Relaxed structures: Fd-3m LaMg2(111) on Immm Nb3B4(001)

3 cells of LaMg2(111) on 10 of Nb3B4(001), with [10-1] along [100]; the film is strained by +2.5% and +1.4% in the plane and −1.4% along its normal. The learned potential PET-MAD placed the film on the substrate, for up to three pairs of terminations. DFT then relaxed up to 6 Å on each side of the interface, with the rest of the substrate held and the rest of the film rigid, and the same atoms of each slab alone.

The interface (80 B, 18 La, 36 Mg and 60 Nb atoms), relaxed in r2SCAN+rVV10:
194
Lattice="-6.2822 0 0 -3.1411 -16.4911 0 0 0 40.32" pbc="T T F"
Nb -6.284 -14.843 6.73
Nb -3.143 -14.843 6.73
Nb -6.284 -11.545 6.73
Nb -3.143 -11.545 6.73
Nb -6.284 -8.246 6.73
Nb -3.143 -8.246 6.73
Nb -6.284 -4.948 6.73
Nb -3.143 -4.948 6.73
Nb -6.284 -1.65 6.73
Nb -3.143 -1.65 6.73
B -7.854 -13.197 7.435
B -4.713 -13.197 7.435
B -7.854 -9.899 7.435
B -4.713 -9.899 7.435
B -4.713 -6.6 7.435
B -1.572 -6.6 7.435
B -4.713 -3.302 7.435
B -1.572 -3.302 7.435
B -4.713 -0.004 7.435
B -1.572 -0.004 7.435
B -6.285 -13.195 8.376
B -3.143 -13.195 8.376
B -6.284 -9.896 8.376
B -3.143 -9.896 8.376
B -6.285 -6.598 8.376
B -3.143 -6.598 8.376
B -6.284 -3.3 8.376
B -3.143 -3.3 8.376
B -3.143 -0.002 8.376
B -0.002 -0.002 8.376
Nb -7.856 -14.843 9.278
Nb -4.715 -14.843 9.278
Nb -7.856 -11.545 9.278
Nb -4.715 -11.545 9.278
Nb -4.715 -8.247 9.278
Nb -1.573 -8.247 9.278
Nb -4.715 -4.949 9.278
Nb -1.573 -4.949 9.278
Nb -4.715 -1.65 9.278
Nb -1.573 -1.65 9.278
B -6.285 -13.194 10.178
B -3.144 -13.194 10.178
B -6.285 -9.896 10.178
B -3.144 -9.896 10.178
B -6.285 -6.597 10.178
B -3.144 -6.597 10.178
B -6.285 -3.299 10.178
B -3.144 -3.299 10.178
B -3.144 -0.001 10.178
B -0.003 -0.001 10.178
B -7.854 -13.193 11.131
B -4.713 -13.193 11.131
B -7.854 -9.894 11.131
B -4.713 -9.894 11.131
B -4.713 -6.596 11.131
B -1.572 -6.596 11.131
B -4.713 -3.298 11.131
B -1.572 -3.298 11.131
B -4.713 0 11.131
B -1.572 0 11.131
Nb -6.282 -14.842 11.864
Nb -3.141 -14.842 11.864
Nb -6.282 -11.544 11.864
Nb -3.141 -11.544 11.864
Nb -6.282 -8.245 11.864
Nb -3.141 -8.245 11.864
Nb -6.282 -4.947 11.864
Nb -3.141 -4.947 11.864
Nb -6.282 -1.649 11.864
Nb -3.141 -1.649 11.864
Nb -7.853 -13.193 13.692
Nb -4.712 -13.193 13.692
Nb -7.853 -9.895 13.692
Nb -4.712 -9.895 13.692
Nb -4.712 -6.596 13.692
Nb -1.571 -6.596 13.692
Nb -4.712 -3.298 13.692
Nb -1.57 -3.298 13.692
Nb -4.712 0 13.692
Nb -1.571 0 13.692
B -6.283 -14.846 14.444
B -3.141 -14.845 14.444
B -6.282 -11.545 14.434
B -3.141 -11.544 14.432
B -6.282 -8.245 14.43
B -3.14 -8.245 14.43
B -6.281 -4.947 14.43
B -3.141 -4.947 14.433
B -6.282 -1.645 14.442
B -3.141 -1.645 14.442
B -7.854 -14.846 15.405
B -4.712 -14.846 15.404
B -7.853 -11.543 15.392
B -4.712 -11.543 15.392
B -7.851 -8.246 15.39
B -4.71 -8.244 15.389
B -4.709 -4.948 15.391
B -1.57 -4.949 15.39
B -4.712 -1.645 15.403
B -1.57 -1.644 15.402
Nb -6.283 -13.196 16.302
Nb -3.141 -13.192 16.302
Nb -6.281 -9.891 16.292
Nb -3.14 -9.892 16.288
Nb -6.281 -6.597 16.288
Nb -3.139 -6.598 16.294
Nb -6.279 -3.299 16.295
Nb -3.139 -3.296 16.297
Nb -3.142 0.001 16.306
Nb -0.002 0 16.31
B -7.854 -14.85 17.25
B -4.716 -14.85 17.248
B -7.854 -11.532 17.217
B -4.708 -11.531 17.22
B -4.71 -8.242 17.217
B -1.57 -8.243 17.218
B -4.707 -4.958 17.215
B -1.563 -4.963 17.218
B -4.712 -1.644 17.246
B -1.572 -1.641 17.241
B -6.278 -11.524 18.136
B -6.279 -8.248 18.136
B -3.136 -8.238 18.145
B -3.129 -4.967 18.135
B -6.286 -14.839 18.168
B -3.144 -14.847 18.154
B -3.142 -11.529 18.166
B -6.277 -4.962 18.159
B -3.143 -1.656 18.162
B -6.281 -1.646 18.155
Nb -7.855 -13.152 18.866
Nb -4.712 -13.162 18.871
Nb -7.864 -9.89 18.872
Nb -4.696 -9.878 18.863
Nb -4.721 -6.596 18.871
Nb -1.548 -6.61 18.881
Nb -4.711 -3.337 18.862
Nb -1.554 -3.325 18.854
Nb -4.698 -0.003 18.936
Nb -1.601 -0.009 18.934
Mg -3.201 -14.689 20.718
Mg -6.163 -11.454 20.742
Mg -2.994 -4.999 20.745
Mg -6.286 -14.502 20.84
Mg -6.377 -8.334 20.784
Mg -3.232 -8.157 20.791
Mg -3.138 -1.981 20.801
Mg -6.337 -1.853 20.775
La -2.942 -11.458 21.516
La -6.04 -5.089 21.563
Mg -4.621 -0.069 22.023
La -4.708 -16.46 22.979
Mg -5.105 -9.239 23.279
Mg -2.139 -3.454 23.298
Mg -8.199 -14.271 23.432
La -5.124 -12.861 23.908
La -2.026 -7.192 23.902
La -5.234 -2.038 24.347
Mg -6.748 -15.583 25.835
Mg -3.603 -15.586 25.834
Mg -8.317 -12.835 25.834
Mg -6.744 -10.089 25.834
Mg -3.607 -10.086 25.835
Mg -5.176 -7.338 25.834
Mg -6.748 -4.589 25.835
Mg -3.603 -4.592 25.834
Mg -2.035 -1.841 25.834
La -5.175 -12.842 27.673
La -2.034 -7.345 27.673
La -5.175 -1.848 27.673
Mg -8.316 -11.001 28.327
Mg -5.175 -5.504 28.327
Mg -2.034 -0.007 28.327
La -8.317 -14.663 28.981
La -5.176 -9.165 28.981
La -2.035 -3.668 28.981
Mg -5.176 -14.662 30.809
Mg -6.745 -11.924 30.805
Mg -3.611 -11.923 30.806
Mg -2.035 -9.165 30.809
Mg -6.752 -6.426 30.806
Mg -3.604 -6.427 30.805
Mg -5.176 -3.668 30.809
Mg -3.611 -0.929 30.806
Mg -0.463 -0.93 30.805
La -8.314 -14.667 32.589
La -5.173 -9.17 32.589
La -2.032 -3.673 32.589
Mg -5.182 -12.837 33.394
Mg -2.041 -7.34 33.394
Mg -5.183 -1.843 33.394
La -8.327 -10.999 33.697
La -5.186 -5.502 33.697
La -2.045 -0.005 33.697

The strained slab of Fd-3m LaMg2(111) alone (18 La and 36 Mg atoms), relaxed in r2SCAN+rVV10:
54
Lattice="-6.2822 0 0 -3.1411 -16.4911 0 0 0 25.92" pbc="T T F"
Mg -8.278 -16.422 6.502
Mg -6.72 -13.703 6.506
Mg -3.554 -13.705 6.507
Mg -5.137 -10.925 6.501
Mg -6.695 -8.207 6.508
Mg -3.58 -8.205 6.507
Mg -1.997 -5.428 6.502
Mg -6.721 -2.708 6.506
Mg -3.554 -2.71 6.508
La -5.133 -16.444 8.374
La -8.274 -10.948 8.375
La -5.134 -5.449 8.374
Mg -8.277 -14.608 8.966
Mg -5.136 -9.111 8.966
Mg -1.995 -3.614 8.966
La -5.141 -12.765 9.442
La -2 -7.268 9.443
La -5.142 -1.772 9.444
Mg -6.709 -15.529 11.453
Mg -3.564 -15.531 11.452
Mg -8.278 -12.781 11.453
Mg -6.705 -10.034 11.452
Mg -3.568 -10.032 11.453
Mg -5.137 -7.284 11.453
Mg -6.709 -4.535 11.453
Mg -3.564 -4.537 11.452
Mg -1.996 -1.787 11.453
La -5.136 -12.787 13.291
La -1.995 -7.29 13.291
La -5.136 -1.794 13.291
Mg -5.136 -16.444 13.945
Mg -8.277 -10.947 13.945
Mg -5.136 -5.45 13.945
La -8.278 -14.608 14.599
La -5.137 -9.111 14.599
La -1.996 -3.614 14.599
Mg -5.137 -14.607 16.427
Mg -6.706 -11.87 16.423
Mg -3.572 -11.869 16.424
Mg -1.996 -9.11 16.427
Mg -6.713 -6.372 16.424
Mg -3.565 -6.372 16.423
Mg -5.137 -3.613 16.427
Mg -3.572 -0.875 16.424
Mg -0.424 -0.875 16.423
La -8.275 -14.613 18.207
La -5.134 -9.116 18.207
La -1.993 -3.619 18.207
Mg -5.144 -12.782 19.012
Mg -2.002 -7.285 19.012
Mg -5.143 -1.788 19.012
La -5.147 -16.441 19.314
La -8.288 -10.944 19.314
La -5.147 -5.447 19.314

The interface (80 B, 18 La, 36 Mg and 60 Nb atoms), relaxed in r2SCAN+rVV10:
194
Lattice="-6.2822 0 0 -3.1411 -16.4911 0 0 0 40.32" pbc="T T F"
Nb -6.284 -14.843 6.696
Nb -3.143 -14.843 6.696
Nb -6.284 -11.545 6.696
Nb -3.143 -11.545 6.696
Nb -6.284 -8.246 6.696
Nb -3.143 -8.246 6.696
Nb -6.284 -4.948 6.696
Nb -3.143 -4.948 6.696
Nb -6.284 -1.65 6.696
Nb -3.143 -1.65 6.696
B -7.854 -13.197 7.401
B -4.713 -13.197 7.401
B -7.854 -9.899 7.401
B -4.713 -9.899 7.401
B -4.713 -6.6 7.401
B -1.572 -6.6 7.401
B -4.713 -3.302 7.401
B -1.572 -3.302 7.401
B -4.713 -0.004 7.401
B -1.572 -0.004 7.401
B -6.285 -13.195 8.341
B -3.143 -13.195 8.341
B -6.284 -9.896 8.341
B -3.143 -9.896 8.341
B -6.285 -6.598 8.341
B -3.143 -6.598 8.341
B -6.284 -3.3 8.341
B -3.143 -3.3 8.341
B -3.143 -0.002 8.341
B -0.002 -0.002 8.341
Nb -7.856 -14.843 9.243
Nb -4.715 -14.843 9.243
Nb -7.856 -11.545 9.243
Nb -4.715 -11.545 9.243
Nb -4.715 -8.247 9.243
Nb -1.573 -8.247 9.243
Nb -4.715 -4.949 9.243
Nb -1.573 -4.949 9.243
Nb -4.715 -1.65 9.243
Nb -1.573 -1.65 9.243
B -6.285 -13.194 10.144
B -3.144 -13.194 10.144
B -6.285 -9.896 10.144
B -3.144 -9.896 10.144
B -6.285 -6.597 10.144
B -3.144 -6.597 10.144
B -6.285 -3.299 10.144
B -3.144 -3.299 10.144
B -3.144 -0.001 10.144
B -0.003 -0.001 10.144
B -7.854 -13.193 11.097
B -4.713 -13.193 11.097
B -7.854 -9.894 11.097
B -4.713 -9.894 11.097
B -4.713 -6.596 11.097
B -1.572 -6.596 11.097
B -4.713 -3.298 11.097
B -1.572 -3.298 11.097
B -4.713 0 11.097
B -1.572 0 11.097
Nb -6.282 -14.842 11.829
Nb -3.141 -14.842 11.829
Nb -6.282 -11.544 11.829
Nb -3.141 -11.544 11.829
Nb -6.282 -8.245 11.829
Nb -3.141 -8.245 11.829
Nb -6.282 -4.947 11.829
Nb -3.141 -4.947 11.829
Nb -6.282 -1.649 11.829
Nb -3.141 -1.649 11.829
Nb -7.853 -13.193 13.658
Nb -4.712 -13.193 13.658
Nb -7.853 -9.895 13.658
Nb -4.712 -9.895 13.658
Nb -4.712 -6.596 13.658
Nb -1.571 -6.596 13.658
Nb -4.712 -3.298 13.658
Nb -1.57 -3.298 13.658
Nb -4.712 0 13.658
Nb -1.571 0 13.658
B -6.282 -14.845 14.406
B -3.141 -14.844 14.41
B -6.282 -11.543 14.401
B -3.141 -11.545 14.395
B -6.282 -8.245 14.395
B -3.141 -8.244 14.394
B -6.282 -4.946 14.404
B -3.141 -4.945 14.4
B -6.282 -1.646 14.407
B -3.141 -1.648 14.41
B -7.851 -14.846 15.369
B -4.713 -14.846 15.369
B -7.851 -11.542 15.357
B -4.714 -11.542 15.357
B -7.851 -8.244 15.35
B -4.713 -8.244 15.35
B -4.713 -4.947 15.362
B -1.569 -4.947 15.362
B -4.712 -1.645 15.37
B -1.57 -1.646 15.37
Nb -3.141 -9.896 16.246
Nb -3.141 -6.597 16.247
Nb -6.282 -16.487 16.276
Nb -6.282 -13.193 16.261
Nb -3.141 -13.183 16.257
Nb -6.282 -9.893 16.268
Nb -6.282 -6.596 16.27
Nb -6.282 -3.295 16.266
Nb -3.141 -3.304 16.266
Nb -6.282 -0.002 16.28
B -7.851 -14.834 17.205
B -4.714 -14.833 17.205
B -7.852 -11.539 17.188
B -4.712 -11.539 17.188
B -4.705 -8.242 17.168
B -1.576 -8.242 17.168
B -4.711 -4.956 17.198
B -1.571 -4.956 17.198
B -4.713 -1.647 17.21
B -1.569 -1.648 17.21
B -6.282 -14.828 18.145
B -3.141 -14.833 18.1
B -6.282 -11.543 18.119
B -3.141 -11.533 18.103
B -6.282 -8.239 18.104
B -3.141 -8.244 18.055
B -6.282 -4.964 18.126
B -3.141 -4.964 18.112
B -6.282 -1.661 18.149
B -3.141 -1.646 18.115
Nb -7.868 -13.169 18.846
Nb -4.696 -13.168 18.846
Nb -7.831 -9.873 18.824
Nb -4.733 -9.874 18.824
Nb -4.711 -6.624 18.844
Nb -1.57 -6.623 18.843
Nb -4.698 -3.315 18.846
Nb -1.584 -3.316 18.845
Nb -7.863 -16.487 18.885
Nb -4.702 -16.487 18.885
Mg -6.282 -8.238 20.939
Mg -3.14 -2.131 20.987
La -6.281 -15.152 21.121
Mg -3.14 -14.274 21.087
La -3.143 -10.603 21.078
La -6.284 -4.683 21.143
La -3.142 -5.814 21.377
La -6.282 -11.85 21.468
La -6.28 -1.299 21.535
Mg -7.829 -9.09 23.812
Mg -4.727 -9.089 23.813
Mg -7.906 -14.546 23.946
Mg -4.649 -14.549 23.946
Mg -6.274 -6.401 23.937
Mg -4.654 -3.526 23.916
Mg -1.618 -3.523 23.919
Mg -3.135 -0.853 23.895
Mg -3.138 -11.892 24.018
La -6.276 -11.806 25.715
La -3.131 -6.307 25.656
La -6.273 -0.809 25.697
Mg -6.276 -15.484 26.371
Mg -3.135 -9.987 26.371
Mg -6.276 -4.49 26.371
La -3.136 -13.648 27.025
La -6.277 -8.151 27.025
La -3.136 -2.654 27.025
Mg -7.845 -16.404 28.864
Mg -4.708 -16.401 28.864
Mg -6.277 -13.653 28.864
Mg -7.849 -10.904 28.864
Mg -4.704 -10.907 28.864
Mg -3.136 -8.156 28.864
Mg -4.708 -5.407 28.864
Mg -1.562 -5.41 28.864
Mg -6.277 -2.659 28.864
La -3.141 -13.657 30.752
La -6.282 -8.16 30.752
La -3.141 -2.663 30.752
Mg -6.281 -11.823 31.304
Mg -3.14 -6.326 31.304
Mg -6.281 -0.829 31.304
La -6.29 -15.484 31.976
La -3.149 -9.987 31.976
La -6.29 -4.49 31.976
Mg -3.146 -15.49 33.707
Mg -7.858 -12.733 33.708
Mg -4.719 -12.736 33.711
Mg -6.287 -9.993 33.707
Mg -4.717 -7.236 33.708
Mg -1.578 -7.239 33.711
Mg -3.146 -4.496 33.707
Mg -4.719 -1.742 33.711
Mg -1.575 -1.739 33.708

The strained slab of Fd-3m LaMg2(111) alone (18 La and 36 Mg atoms), relaxed in r2SCAN+rVV10:
54
Lattice="-6.2822 0 0 -3.1411 -16.4911 0 0 0 25.92" pbc="T T F"
La -6.273 -15.491 6.558
La -3.132 -9.992 6.558
La -6.273 -4.497 6.557
Mg -3.134 -13.633 6.905
Mg -6.275 -8.136 6.905
Mg -3.134 -2.641 6.904
La -6.283 -11.8 7.664
La -3.142 -6.302 7.666
La -6.283 -0.805 7.665
Mg -7.855 -14.556 9.474
Mg -4.7 -14.555 9.472
Mg -3.137 -11.822 9.478
Mg -7.84 -9.058 9.472
Mg -4.714 -9.059 9.474
Mg -6.278 -6.325 9.477
Mg -4.699 -3.561 9.471
Mg -1.573 -3.562 9.473
Mg -3.137 -0.829 9.477
La -6.274 -11.834 11.345
La -3.133 -6.337 11.345
La -6.274 -0.839 11.345
Mg -6.277 -15.477 11.968
Mg -3.136 -9.98 11.968
Mg -6.277 -4.483 11.968
La -3.136 -13.642 12.622
La -6.278 -8.145 12.622
La -3.137 -2.648 12.622
Mg -7.845 -16.397 14.46
Mg -4.708 -16.395 14.46
Mg -6.278 -13.646 14.46
Mg -7.85 -10.898 14.46
Mg -4.704 -10.9 14.46
Mg -3.137 -8.149 14.46
Mg -4.708 -5.401 14.46
Mg -1.563 -5.403 14.46
Mg -6.278 -2.652 14.46
La -3.141 -13.651 16.349
La -6.283 -8.154 16.349
La -3.141 -2.657 16.349
Mg -6.282 -11.816 16.901
Mg -3.141 -6.319 16.901
Mg -6.282 -0.822 16.901
La -6.29 -15.477 17.573
La -3.149 -9.98 17.573
La -6.291 -4.483 17.573
Mg -3.146 -15.483 19.303
Mg -7.858 -12.726 19.305
Mg -4.72 -12.729 19.308
Mg -6.287 -9.986 19.303
Mg -4.717 -7.229 19.305
Mg -1.579 -7.232 19.308
Mg -3.146 -4.489 19.303
Mg -4.72 -1.735 19.308
Mg -1.576 -1.732 19.305
